Relaxed crystal structures

LiInI2 (I4/mcm), relaxed in r2SCAN+rVV10:
{"group": "I4/mcm", "cell": {"a": 8.385, "c": 7.337}, "sites": [["In", "4a", 0, 0, 0.25], ["Li", "4b", 0, 0.5, 0.25], ["I", "8h", 0.1756, 0.6756, 0]]}

LiInBr2 (I4/mcm), relaxed in r2SCAN+rVV10:
{"group": "I4/mcm", "cell": {"a": 7.917, "c": 6.72}, "sites": [["In", "4a", 0, 0, 0.25], ["Li", "4b", 0, 0.5, 0.25], ["Br", "8h", 0.1696, 0.6696, 0]]}

LiInCl2 (I4/mcm), relaxed in r2SCAN+rVV10:
{"group": "I4/mcm", "cell": {"a": 7.604, "c": 6.324}, "sites": [["In", "4a", 0, 0, 0.25], ["Li", "4b", 0, 0.5, 0.25], ["Cl", "8h", 0.1643, 0.6643, 0]]}

CuInI2 (I4/mcm), relaxed in r2SCAN+rVV10:
{"group": "I4/mcm", "cell": {"a": 8.32, "c": 6.959}, "sites": [["In", "4a", 0, 0, 0.25], ["Cu", "4b", 0, 0.5, 0.25], ["I", "8h", 0.1676, 0.6676, 0]]}
